Relaxed point defects in MgB2O4 (P21/c)

Each is one defect in a periodic cell, named by the atoms that it adds and removes. Nearby atoms may have rearranged, and its site needn't be the most stable one. Unless it was free, the lattice is the bulk crystal's, which may come from another functional.

One O vacancy (B32Mg16O63, charge +2), loosely relaxed in r2SCAN:
111
Lattice="7.0238 -7.374 -0.029 -7.0238 -7.374 0.029 -6.295 0 -8.5535" pbc="T T T"
O -4.544 -7.898 -8.254
O -11.522 -7.845 -8.267
O -4.686 -3.233 -8.302
O -4.606 -10.532 -8.199
O -5.231 -12.868 -7.9
O -5.237 -5.54 -7.926
O -2.923 -4.917 -7.916
O -9.978 -4.916 -7.841
Mg -6.234 -9.405 -7.655
B -4.286 -4.463 -7.56
B -1.554 -4.405 -7.58
B -4.277 -11.819 -7.544
B -8.599 -4.421 -7.54
Mg -6.189 -2.029 -7.548
B -5.094 -14.233 -7.362
Mg -2.979 -9.126 -7.449
B -7.839 -6.955 -7.37
B -0.795 -6.914 -7.425
Mg -10.126 -9.196 -7.301
B -5.125 -6.869 -7.338
O -6.466 -7.415 -6.963
O 0.559 -7.354 -7.024
O -1.601 -10.591 -6.75
O -1.699 -7.851 -6.754
O -8.009 -5.567 -6.831
O -0.951 -5.542 -6.841
O -8.655 -10.607 -6.663
O -8.753 -7.866 -6.694
O -4.34 -14.249 -6.1
O -4.285 -6.808 -6.134
O -4.202 -4.152 -6.108
O -4.209 -11.524 -6.039
O -6.385 -10.707 -6.028
O -4.899 -1.86 -6.004
O -6.46 -3.651 -5.825
Mg -2.708 -5.336 -5.604
Mg -2.785 -12.931 -5.515
B -0.811 -10.579 -5.503
B -7.815 -10.498 -5.473
B -5.099 -3.228 -5.424
B -5.213 -10.921 -5.343
B -1.648 -8.188 -5.328
Mg 0.348 -6.041 -5.279
Mg -6.777 -5.657 -5.252
B -4.354 -0.724 -5.265
B -8.693 -8.132 -5.237
O -3.089 -8.61 -5.03
B -4.051 -7.531 -4.959
O -0.75 -9.246 -4.924
O -3.009 -1.183 -4.875
O -7.776 -9.21 -4.836
O -1.396 -11.582 -4.572
O -1.255 -6.977 -4.563
O -1.182 -4.221 -4.576
O -8.278 -6.893 -4.53
O -5.084 -10.572 -4.011
O -5.14 -7.804 -4.017
O 1.911 -7.822 -4.041
O -4.901 -3.175 -3.974
O -3.394 -6.425 -3.941
O -3.322 -13.55 -3.652
O 1.425 -5.544 -3.654
O -5.618 -5.498 -3.595
B -1.958 -14.017 -3.276
Mg 0.437 -9.075 -3.266
B -1.993 -6.721 -3.325
B 2.379 -6.617 -3.284
Mg -6.636 -9.058 -3.191
B -4.778 -6.592 -3.226
B -1.21 -11.514 -3.123
Mg -3.513 -9.336 -3.103
B -1.196 -4.172 -3.114
B 1.481 -4.255 -2.997
B -5.509 -4.153 -3.032
Mg -3.456 -1.86 -3.033
O 0.145 -11.064 -2.717
O -1.625 -5.529 -2.6
O -1.406 -12.875 -2.547
O -2.123 -10.588 -2.46
O -2.03 -7.876 -2.462
O 0.143 -3.877 -2.536
O -2.057 -3.18 -2.501
O -1.957 -0.47 -2.438
O 2.392 -4.148 -1.874
O 2.454 -6.903 -1.837
O -4.552 -6.85 -1.838
O -4.711 -4.149 -1.783
O -5.229 -9.186 -1.732
O 1.724 -9.191 -1.712
O 0.174 -7.388 -1.589
O -6.802 -7.405 -1.549
B -1.199 -7.886 -1.23
B 1.543 -7.821 -1.166
Mg 3.826 -5.571 -1.233
B -1.157 -0.504 -1.21
B -5.441 -7.82 -1.146
Mg -3.202 -5.572 -1.119
Mg -0.108 -12.755 -1.015
B -4.682 -10.338 -0.976
B -2.025 -10.293 -1.013
B 2.332 -10.312 -1.004
Mg -0.169 -5.398 -0.994
B -1.996 -2.918 -1.038
O 3.697 -9.817 -0.707
O -1.069 -9.222 -0.691
O -1.046 -1.853 -0.652
O -3.341 -9.866 -0.582
O -1.577 -11.508 -0.26
O -1.75 -6.89 -0.267
O 5.299 -6.864 -0.302
O -1.654 -4.168 -0.299

One O vacancy (B32Mg16O63, charge +1, atomic moments summing to 0.5 μB), loosely relaxed in r2SCAN:
111
Lattice="7.0238 -7.374 -0.029 -7.0238 -7.374 0.029 -6.295 0 -8.5535" pbc="T T T"
O -11.557 -7.869 -8.27
O -4.566 -7.901 -8.252
O -4.714 -3.232 -8.328
O -4.655 -10.573 -8.247
O -2.964 -4.903 -7.976
O -5.223 -12.893 -7.918
O -5.252 -5.546 -7.931
O -9.974 -4.915 -7.877
B -4.309 -4.46 -7.59
B -1.61 -4.42 -7.593
Mg -6.184 -1.995 -7.555
B -4.28 -11.828 -7.544
Mg -6.202 -9.416 -7.523
B -8.609 -4.424 -7.53
B -5.105 -14.236 -7.35
B -7.829 -6.947 -7.358
B -0.813 -6.931 -7.421
Mg -10.13 -9.187 -7.308
Mg -3.058 -9.184 -7.318
B -5.122 -6.87 -7.332
O 0.553 -7.327 -6.998
O -6.457 -7.378 -6.91
O -8.042 -5.573 -6.809
O -1.059 -5.571 -6.844
O -8.709 -10.624 -6.677
O -1.617 -10.611 -6.713
O -8.731 -7.882 -6.705
O -1.679 -7.891 -6.746
O -4.297 -14.28 -6.121
O -4.221 -11.546 -6.084
O -4.241 -6.822 -6.141
O -4.226 -4.154 -6.136
O -4.901 -1.864 -6.009
O -6.5 -11.026 -5.929
O -6.467 -3.659 -5.834
Mg -2.764 -5.338 -5.591
Mg -2.829 -12.888 -5.504
B -5.164 -10.658 -5.471
B -7.854 -10.567 -5.485
B -0.805 -10.577 -5.489
B -5.11 -3.23 -5.438
B -8.672 -8.156 -5.251
B -1.602 -8.172 -5.31
Mg 0.289 -5.733 -5.338
B -4.335 -0.729 -5.273
Mg -6.787 -5.673 -5.248
O -3.033 -8.589 -4.983
B -4.028 -7.55 -4.959
O -7.735 -9.246 -4.901
O -0.718 -9.246 -4.905
O -2.983 -1.216 -4.895
O -1.374 -11.585 -4.551
O -1.202 -6.959 -4.547
O -8.263 -6.922 -4.525
O -1.358 -4.213 -4.55
O -5.039 -10.526 -4.033
O -5.123 -7.782 -4.025
O 1.973 -7.838 -4.025
O -4.902 -3.176 -3.991
O -3.371 -6.404 -3.92
O -3.309 -13.539 -3.65
O 1.432 -5.537 -3.686
O -5.601 -5.493 -3.605
B -1.951 -14.026 -3.279
Mg -6.546 -9.11 -3.287
Mg 0.468 -9.051 -3.264
B -1.964 -6.72 -3.317
B 2.378 -6.606 -3.296
B -4.756 -6.584 -3.224
B -1.184 -11.514 -3.107
Mg -3.494 -9.359 -3.11
B -1.238 -4.154 -3.102
B 1.504 -4.224 -3.077
B -5.488 -4.152 -3.031
Mg -3.466 -1.856 -3.045
O 0.17 -11.067 -2.7
O -1.606 -5.527 -2.57
O 0.137 -3.839 -2.624
O -1.389 -12.882 -2.545
O -2.093 -10.583 -2.444
O -2.017 -7.877 -2.444
O -2.09 -3.181 -2.449
O -1.98 -0.467 -2.43
O 2.382 -4.126 -1.908
O 2.439 -6.877 -1.835
O -4.559 -6.845 -1.829
O -4.663 -4.139 -1.808
O -5.232 -9.174 -1.745
O 1.781 -9.183 -1.726
O -6.813 -7.403 -1.562
O 0.183 -7.418 -1.608
Mg 3.825 -5.56 -1.268
B -1.178 -7.899 -1.21
B -5.461 -7.821 -1.153
B 1.555 -7.825 -1.163
B -1.159 -0.512 -1.214
Mg -3.192 -5.569 -1.13
Mg -0.127 -12.768 -0.985
B -4.694 -10.329 -0.996
B -2.015 -10.29 -0.992
B 2.345 -10.317 -0.99
Mg -0.153 -5.398 -1.018
B -2.008 -2.911 -0.989
O -3.347 -9.861 -0.59
O 3.693 -9.838 -0.613
O -1.063 -9.226 -0.631
O -1.048 -1.848 -0.64
O -1.606 -11.522 -0.255
O -1.713 -6.88 -0.256
O 5.3 -6.868 -0.303
O -1.622 -4.162 -0.267

One Mg vacancy (B32Mg15O64, charge -2), relaxed in r2SCAN:
111
Lattice="7.0238 -7.374 -0.029 -7.0238 -7.374 0.029 -6.295 0 -8.5535" pbc="T T T"
O -4.698 -10.6 -8.295
O -11.587 -7.892 -8.251
O -4.494 -7.88 -8.297
O -4.714 -3.24 -8.306
O -9.984 -4.893 -7.966
O -2.948 -4.891 -7.971
O -5.232 -12.915 -7.935
O -5.219 -5.55 -7.934
B -4.274 -11.846 -7.567
Mg -6.185 -9.363 -7.556
B -4.301 -4.472 -7.569
B -1.596 -4.416 -7.576
B -8.615 -4.439 -7.54
Mg -6.213 -2.03 -7.496
B -0.821 -6.924 -7.402
B -5.111 -14.246 -7.339
Mg -10.112 -9.178 -7.281
Mg -3.098 -9.183 -7.327
B -7.821 -6.892 -7.338
B -5.143 -6.876 -7.329
O -6.474 -7.415 -7.1
O 0.541 -7.328 -6.972
O -8.071 -5.554 -6.832
O -1.055 -5.56 -6.833
O -8.637 -10.595 -6.697
O -1.67 -10.607 -6.73
O -8.731 -7.861 -6.688
O -1.707 -7.872 -6.74
O -4.281 -14.279 -6.126
O -4.195 -11.582 -6.115
O -4.288 -6.935 -6.129
O -4.222 -4.179 -6.129
O -4.879 -9.263 -6.006
O -6.485 -3.499 -5.988
O -4.84 -1.859 -6.029
O -6.456 -11.048 -5.836
Mg -2.652 -12.869 -5.485
B -7.826 -10.554 -5.466
B -0.799 -10.573 -5.521
Mg -2.882 -5.505 -5.499
B -5.155 -3.259 -5.478
B -5.079 -10.634 -5.442
B -4.337 -8.097 -5.27
B -1.635 -8.149 -5.279
Mg 0.258 -5.687 -5.307
B -4.314 -0.73 -5.282
B -8.66 -8.121 -5.233
O -7.709 -9.224 -4.894
O -0.698 -9.198 -4.916
O -2.97 -8.585 -4.898
O -2.976 -1.235 -4.879
O -1.243 -6.895 -4.561
O -1.391 -4.186 -4.559
O -1.414 -11.484 -4.546
O -8.317 -6.929 -4.502
O -4.886 -10.574 -4.003
O -5.013 -7.856 -3.977
O 1.965 -7.835 -4.04
O -4.985 -3.2 -4.025
O -3.337 -13.521 -3.664
O 1.403 -5.528 -3.654
O -3.303 -6.15 -3.644
O -5.593 -5.558 -3.522
B -1.964 -14.029 -3.298
Mg 0.503 -9.122 -3.314
Mg -6.556 -8.996 -3.268
B -4.663 -6.586 -3.257
B -1.95 -6.637 -3.283
B 2.37 -6.595 -3.309
B -1.199 -11.508 -3.135
Mg -3.465 -9.239 -3.063
B -5.504 -4.241 -3.063
B 1.534 -4.185 -3.09
B -1.18 -4.121 -3.118
Mg -3.476 -1.886 -3.055
O 0.157 -11.112 -2.671
O 0.175 -3.677 -2.744
O -1.438 -12.873 -2.548
O -1.379 -5.492 -2.548
O -2.106 -10.566 -2.426
O -1.973 -7.836 -2.442
O -2.085 -3.188 -2.444
O -2.007 -0.468 -2.41
O 2.451 -6.877 -1.856
O 2.347 -4.154 -1.862
O 1.782 -9.186 -1.757
O -4.545 -6.913 -1.788
O -4.648 -4.129 -1.833
O -5.251 -9.197 -1.716
O -6.826 -7.416 -1.565
O 0.2 -7.408 -1.558
Mg 3.838 -5.554 -1.27
B -1.177 -7.874 -1.196
B 1.572 -7.819 -1.169
Mg -3.197 -5.566 -1.222
B -1.175 -0.503 -1.201
Mg -0.065 -12.738 -1.082
B -5.457 -7.833 -1.138
B -4.71 -10.34 -0.975
B -2.018 -10.29 -0.987
B 2.332 -10.329 -1.01
B -2.009 -2.912 -0.986
Mg -0.158 -5.431 -0.941
O -3.354 -9.86 -0.572
O 3.683 -9.84 -0.622
O -1.074 -9.218 -0.635
O -1.063 -1.838 -0.621
O -1.593 -11.525 -0.258
O -1.761 -6.863 -0.278
O 5.295 -6.865 -0.288
O -1.605 -4.143 -0.272

One Mg vacancy (B32Mg15O64, charge -1, atomic moments summing to 0.9 μB), loosely relaxed in r2SCAN:
111
Lattice="7.0238 -7.374 -0.029 -7.0238 -7.374 0.029 -6.295 0 -8.5535" pbc="T T T"
O -4.676 -10.613 -8.289
O -11.594 -7.905 -8.25
O -4.501 -7.889 -8.296
O -4.706 -3.241 -8.302
O -2.952 -4.895 -7.963
O -5.217 -12.922 -7.94
O -5.223 -5.553 -7.938
O -9.957 -4.913 -7.944
B -4.273 -11.854 -7.557
Mg -6.171 -9.375 -7.558
B -4.303 -4.479 -7.578
B -8.608 -4.401 -7.556
B -1.599 -4.415 -7.576
Mg -6.168 -1.99 -7.565
B -7.795 -6.908 -7.354
B -0.819 -6.92 -7.403
B -5.113 -14.248 -7.341
Mg -10.098 -9.162 -7.314
Mg -3.104 -9.162 -7.336
B -5.132 -6.88 -7.334
O -6.468 -7.412 -7.081
O 0.545 -7.329 -6.967
O -1.052 -5.557 -6.833
O -8.053 -5.535 -6.834
O -8.655 -10.59 -6.696
O -1.68 -10.597 -6.723
O -1.702 -7.87 -6.74
O -8.736 -7.833 -6.695
O -4.281 -14.293 -6.128
O -4.199 -11.595 -6.11
O -4.282 -6.94 -6.135
O -4.25 -4.206 -6.123
O -4.869 -9.267 -6.006
O -6.496 -3.468 -5.986
O -4.851 -1.884 -6.011
O -6.463 -11.035 -5.843
Mg -2.693 -12.865 -5.46
B -0.856 -10.568 -5.5
B -7.832 -10.547 -5.469
Mg -2.877 -5.516 -5.499
B -5.123 -3.268 -5.454
B -5.082 -10.634 -5.442
B -4.331 -8.101 -5.271
B -1.638 -8.14 -5.287
Mg 0.246 -5.669 -5.299
B -4.328 -0.722 -5.267
B -8.661 -8.117 -5.237
O -7.719 -9.212 -4.901
O -0.692 -9.212 -4.921
O -2.96 -8.59 -4.897
O -2.989 -1.235 -4.891
O -1.236 -6.903 -4.56
O -1.394 -4.18 -4.563
O -1.424 -11.494 -4.544
O -8.344 -6.921 -4.511
O -4.888 -10.578 -4.004
O -5.007 -7.862 -3.98
O 1.956 -7.842 -4.037
O -4.982 -3.206 -4.018
O -3.349 -13.519 -3.654
O -3.3 -6.155 -3.643
O 1.394 -5.531 -3.65
O -5.591 -5.564 -3.517
B -1.976 -14.023 -3.291
Mg 0.48 -9.114 -3.274
Mg -6.553 -9.001 -3.273
B -4.66 -6.594 -3.257
B -1.948 -6.64 -3.282
B 2.358 -6.594 -3.301
B -1.199 -11.51 -3.125
Mg -3.468 -9.235 -3.057
B -5.508 -4.249 -3.052
B 1.531 -4.185 -3.092
B -1.185 -4.119 -3.122
Mg -3.478 -1.882 -3.04
O 0.156 -11.112 -2.668
O 0.17 -3.678 -2.744
O -1.382 -5.491 -2.551
O -1.442 -12.872 -2.547
O -2.097 -10.561 -2.43
O -1.971 -7.835 -2.436
O -2.088 -3.189 -2.445
O -2.01 -0.463 -2.414
O 2.449 -6.882 -1.853
O 2.34 -4.16 -1.859
O -4.537 -6.92 -1.787
O -4.642 -4.14 -1.83
O -5.26 -9.202 -1.715
O 1.785 -9.194 -1.748
O -6.824 -7.414 -1.57
O 0.202 -7.418 -1.566
Mg 3.834 -5.557 -1.265
B -1.171 -7.874 -1.196
B 1.572 -7.824 -1.169
Mg -3.191 -5.569 -1.237
B -1.173 -0.498 -1.208
Mg -0.074 -12.744 -1.077
B -5.458 -7.835 -1.146
B -4.709 -10.343 -0.982
B -2.016 -10.288 -0.989
B 2.341 -10.339 -1.01
Mg -0.124 -5.418 -0.982
B -2.005 -2.903 -0.993
O -3.355 -9.857 -0.586
O 3.688 -9.844 -0.619
O -1.073 -9.215 -0.626
O -1.058 -1.833 -0.631
O -1.597 -11.521 -0.256
O -1.746 -6.851 -0.273
O 5.302 -6.861 -0.289
O -1.588 -4.131 -0.268

One B vacancy (B31Mg16O64, charge -3), relaxed in r2SCAN:
111
Lattice="7.0238 -7.374 -0.029 -7.0238 -7.374 0.029 -6.295 0 -8.5535" pbc="T T T"
O -11.399 -8 -8.347
O -4.556 -7.841 -8.274
O -4.718 -3.247 -8.334
O -4.593 -10.433 -8.248
O -2.98 -4.91 -7.975
O -5.34 -12.628 -7.937
O -5.275 -5.524 -7.915
O -9.994 -4.863 -7.941
Mg -5.924 -1.643 -7.65
B -4.323 -11.778 -7.603
B -4.306 -4.453 -7.572
B -1.613 -4.443 -7.573
Mg -6.256 -9.411 -7.503
B -8.648 -4.413 -7.541
Mg -3.149 -9.211 -7.352
Mg -10.124 -9.099 -7.354
B -7.876 -6.935 -7.367
B -0.92 -6.992 -7.337
B -5.15 -6.86 -7.341
O -6.512 -7.356 -7.005
O 0.318 -7.444 -6.956
O -8.09 -5.567 -6.803
O -1.069 -5.557 -6.841
O -8.635 -10.595 -6.724
O -1.641 -10.601 -6.724
O -8.722 -7.892 -6.681
O -1.954 -7.819 -6.689
Mg -5.895 -13.233 -6.14
O -4.214 -11.531 -6.089
O -4.388 -6.881 -6.086
O -4.209 -4.181 -6.128
O -4.944 -9.229 -5.99
O -4.836 -1.853 -5.988
O -4.167 -14.236 -5.89
O -6.469 -11.048 -5.868
O -6.462 -3.652 -5.769
B -7.835 -10.607 -5.468
B -0.811 -10.54 -5.509
Mg -2.745 -5.522 -5.51
Mg -2.839 -12.872 -5.445
B -5.132 -10.607 -5.431
B -5.077 -3.211 -5.445
B -1.744 -8.132 -5.256
Mg -6.768 -5.649 -5.256
B -8.636 -8.181 -5.231
B -4.411 -8.087 -5.246
B -4.239 -0.681 -5.228
O -7.662 -9.239 -4.909
O -0.775 -9.213 -4.926
O -3.076 -8.593 -4.822
O -2.904 -1.277 -4.844
O -1.397 -11.578 -4.561
O -1.471 -4.133 -4.553
O -8.241 -6.921 -4.515
O -1.329 -6.938 -4.531
O -4.95 -10.563 -3.999
O -5.164 -7.795 -4.008
O -4.84 -3.184 -3.998
O 2.077 -7.887 -3.927
O -3.367 -6.161 -3.685
O 1.494 -5.56 -3.708
O -5.626 -5.485 -3.603
O -3.244 -13.49 -3.505
Mg 0.475 -8.992 -3.343
B -2.009 -6.662 -3.295
B -4.694 -6.58 -3.273
B 2.402 -6.603 -3.268
B -1.889 -14.022 -3.246
Mg -6.581 -9.085 -3.221
B -1.142 -11.506 -3.122
B -1.217 -4.162 -3.142
B 1.535 -4.25 -3.122
B -5.488 -4.14 -3.056
Mg -3.482 -9.287 -3.017
Mg -3.451 -1.893 -3.039
O 0.182 -10.97 -2.814
O 0.163 -3.798 -2.713
O -1.254 -12.887 -2.544
O -1.472 -5.515 -2.546
O -2.092 -10.614 -2.45
O -2.032 -7.86 -2.413
O -2.061 -3.193 -2.435
O -1.936 -0.497 -2.439
O 2.352 -4.19 -1.878
O -5.209 -9.24 -1.806
O -4.581 -6.878 -1.848
O 2.412 -6.848 -1.799
O -4.69 -4.101 -1.809
O 1.749 -9.15 -1.735
O 0.153 -7.392 -1.556
O -6.813 -7.47 -1.506
Mg 3.826 -5.565 -1.264
B -1.214 -7.889 -1.196
B 1.533 -7.799 -1.154
Mg -3.25 -5.575 -1.187
B -1.164 -0.548 -1.182
B -5.38 -7.866 -1.11
B -4.705 -10.363 -1.008
B -2.02 -10.332 -1.001
B 2.331 -10.27 -1.006
Mg -0.113 -5.345 -1.043
B -1.988 -2.921 -0.985
Mg -0.189 -12.961 -0.829
O 3.711 -9.791 -0.671
O -3.345 -9.9 -0.616
O -1.081 -9.238 -0.63
O -1.029 -1.879 -0.624
O -1.636 -11.563 -0.284
O -1.805 -6.896 -0.252
O 5.209 -6.925 -0.299
O -1.63 -4.171 -0.266

One B vacancy (B31Mg16O64, charge -2, atomic moments summing to 0.9 μB), loosely relaxed in r2SCAN:
111
Lattice="7.0238 -7.374 -0.029 -7.0238 -7.374 0.029 -6.295 0 -8.5535" pbc="T T T"
O -11.486 -8.051 -8.324
O -4.554 -7.844 -8.275
O -4.709 -3.254 -8.317
O -4.606 -10.452 -8.25
O -2.967 -4.918 -7.968
O -5.338 -12.669 -7.938
O -5.264 -5.527 -7.911
O -9.995 -4.872 -7.94
B -4.328 -11.794 -7.605
B -4.293 -4.469 -7.561
B -1.603 -4.443 -7.575
Mg -6.01 -1.797 -7.616
Mg -6.243 -9.395 -7.507
B -8.647 -4.413 -7.542
B -0.919 -6.968 -7.378
B -7.872 -6.931 -7.369
Mg -10.115 -9.155 -7.299
Mg -3.148 -9.217 -7.349
B -5.141 -6.863 -7.337
O 0.343 -7.471 -6.991
O -6.507 -7.349 -6.989
O -1.04 -5.565 -6.85
O -8.089 -5.564 -6.802
O -8.638 -10.604 -6.719
O -1.639 -10.598 -6.723
O -8.731 -7.886 -6.689
O -1.896 -7.833 -6.703
Mg -5.916 -13.182 -6.098
O -4.226 -11.546 -6.087
O -4.36 -6.889 -6.089
O -4.202 -4.185 -6.118
O -4.931 -9.23 -5.99
O -4.845 -1.861 -5.99
O -4.189 -14.253 -5.925
O -6.468 -11.045 -5.864
O -6.46 -3.652 -5.793
Mg -2.832 -12.879 -5.47
B -7.835 -10.603 -5.466
B -0.81 -10.542 -5.506
Mg -2.741 -5.505 -5.487
B -5.127 -10.602 -5.43
B -5.08 -3.223 -5.435
B -1.722 -8.13 -5.251
Mg -6.768 -5.656 -5.26
B -8.64 -8.176 -5.235
B -4.389 -8.09 -5.247
B -4.256 -0.701 -5.233
O -7.669 -9.235 -4.916
O -0.75 -9.207 -4.93
O -2.916 -1.276 -4.855
O -3.051 -8.597 -4.839
O -1.396 -11.568 -4.56
O -1.465 -4.131 -4.55
O -8.241 -6.922 -4.517
O -1.326 -6.928 -4.539
O -4.951 -10.548 -3.992
O -5.13 -7.806 -3.992
O -4.855 -3.189 -3.993
O 2.056 -7.877 -3.949
O -3.362 -6.154 -3.66
O 1.49 -5.548 -3.721
O -5.63 -5.498 -3.595
O -3.256 -13.501 -3.549
B -1.903 -14.02 -3.257
Mg -6.569 -9.103 -3.251
Mg 0.467 -8.995 -3.317
B -1.997 -6.657 -3.29
B -4.687 -6.58 -3.261
B 2.398 -6.596 -3.282
B -1.158 -11.498 -3.121
B -1.211 -4.158 -3.139
B 1.533 -4.241 -3.121
Mg -3.479 -9.27 -3.022
B -5.493 -4.148 -3.049
Mg -3.454 -1.892 -3.039
O 0.174 -10.988 -2.787
O 0.167 -3.785 -2.713
O -1.294 -12.879 -2.546
O -1.455 -5.511 -2.547
O -2.098 -10.597 -2.444
O -2.022 -7.855 -2.415
O -2.066 -3.194 -2.433
O -1.944 -0.487 -2.436
O 2.353 -4.171 -1.876
O -5.236 -9.221 -1.765
O -4.589 -6.879 -1.817
O 2.418 -6.845 -1.815
O -4.692 -4.107 -1.807
O 1.76 -9.151 -1.738
O 0.163 -7.397 -1.565
O -6.822 -7.433 -1.513
Mg 3.825 -5.554 -1.272
B -1.206 -7.884 -1.196
B 1.541 -7.798 -1.158
Mg -3.232 -5.553 -1.204
B -1.168 -0.534 -1.189
B -5.443 -7.837 -1.132
B -4.706 -10.36 -0.993
B -2.022 -10.313 -0.996
B 2.331 -10.275 -1.003
Mg -0.117 -5.359 -1.032
B -1.992 -2.919 -0.988
Mg -0.165 -12.883 -0.884
O 3.709 -9.797 -0.662
O -3.353 -9.877 -0.602
O -1.081 -9.229 -0.625
O -1.032 -1.867 -0.632
O -1.636 -11.55 -0.285
O -1.786 -6.883 -0.255
O 5.22 -6.907 -0.305
O -1.624 -4.164 -0.262

One interstitial O atom (B32Mg16O65, charge -2), relaxed in r2SCAN:
113
Lattice="7.0238 -7.374 -0.029 -7.0238 -7.374 0.029 -6.295 0 -8.5535" pbc="T T T"
O -9.618 -7.083 -8.376
O -4.78 -10.563 -8.344
O -11.976 -7.922 -8.339
O -4.703 -7.873 -8.334
O -4.698 -3.219 -8.32
O -5.2 -12.904 -7.972
O -2.924 -4.845 -7.991
O -10.029 -4.657 -8.013
O -5.126 -5.509 -7.913
B -8.464 -6.914 -7.663
B -4.33 -11.749 -7.603
B -4.242 -4.429 -7.569
Mg -6.203 -2.033 -7.558
Mg -10.115 -8.792 -7.542
B -8.707 -4.377 -7.536
B -1.596 -4.4 -7.549
Mg -3.154 -9.111 -7.357
Mg -6.446 -8.848 -7.374
B -5.154 -14.214 -7.346
B -0.771 -6.92 -7.327
B -5.019 -6.797 -7.213
O 0.577 -7.157 -6.753
O -8.316 -5.617 -6.841
O -1.122 -5.576 -6.792
O -8.635 -10.624 -6.65
O -1.662 -10.585 -6.674
O -8.431 -8.056 -6.667
O -1.583 -7.964 -6.721
O -6.148 -7.098 -6.487
O -11.182 -6.994 -6.211
O -3.904 -7.006 -6.215
O -4.247 -11.566 -6.128
O -4.188 -4.184 -6.104
O -4.866 -9.256 -6.026
O -4.89 -1.878 -6.034
O -6.47 -3.66 -5.922
O -6.473 -11.079 -5.77
Mg -2.869 -12.846 -5.506
B -5.117 -10.615 -5.455
B -0.797 -10.573 -5.503
B -5.097 -3.246 -5.479
B -7.829 -10.605 -5.437
Mg -6.867 -5.729 -5.372
Mg -2.803 -5.472 -5.443
B -4.227 -8.12 -5.299
B -4.283 -0.756 -5.312
B -8.605 -8.202 -5.225
B -1.601 -8.195 -5.242
Mg 0.196 -5.696 -5.248
O -0.653 -9.261 -4.878
O -2.921 -8.675 -4.859
O -2.954 -1.239 -4.897
O -7.72 -9.292 -4.799
O -1.344 -11.603 -4.555
O -8.277 -6.962 -4.476
O -1.265 -6.953 -4.484
O -1.386 -4.237 -4.505
O -4.985 -7.824 -4.06
O 1.996 -7.81 -4.086
O -4.908 -10.546 -3.998
O -4.957 -3.164 -4.026
O -3.329 -13.508 -3.68
O -5.609 -5.5 -3.737
O 1.425 -5.515 -3.678
O -3.331 -6.121 -3.591
B -2 -14.034 -3.27
Mg -6.461 -9.089 -3.303
Mg 0.556 -9.082 -3.307
B -4.707 -6.584 -3.326
B 2.363 -6.589 -3.322
B -1.989 -6.637 -3.195
B -1.184 -11.525 -3.11
B -5.499 -4.2 -3.088
B -1.185 -4.155 -3.058
B 1.539 -4.189 -3.082
Mg -3.455 -1.906 -3.057
Mg -3.441 -9.236 -3.004
O 0.171 -11.122 -2.685
O 0.182 -3.714 -2.687
O -1.425 -12.89 -2.529
O -1.378 -5.511 -2.479
O -2.072 -10.579 -2.448
O 4.858 -7.799 -2.384
O -2.085 -3.205 -2.412
O -2.103 -7.771 -2.293
O 0.212 -7.617 -1.875
O -4.814 -6.832 -1.883
O 2.408 -6.842 -1.858
O -4.671 -4.157 -1.868
O 2.376 -4.159 -1.876
O 1.874 -9.196 -1.798
O -6.945 -7.601 -1.821
O -5.191 -9.193 -1.746
B -5.618 -7.85 -1.24
B -1.07 -7.913 -1.218
B 1.533 -7.844 -1.239
Mg -3.438 -5.672 -1.154
Mg 3.832 -5.558 -1.245
B -1.209 -0.548 -1.236
Mg -0.113 -12.72 -0.999
B -4.678 -10.35 -0.982
B -1.985 -10.308 -0.974
B 2.311 -10.336 -1.006
B -2.031 -2.932 -0.953
Mg -0.121 -5.38 -0.871
O -3.333 -9.895 -0.595
O 3.671 -9.849 -0.597
O -1.062 -9.251 -0.627
O -1.108 -1.85 -0.604
O -1.59 -11.545 -0.249
O 5.465 -6.862 -0.244
O -1.586 -4.133 -0.196
O -1.071 -6.953 -0.113
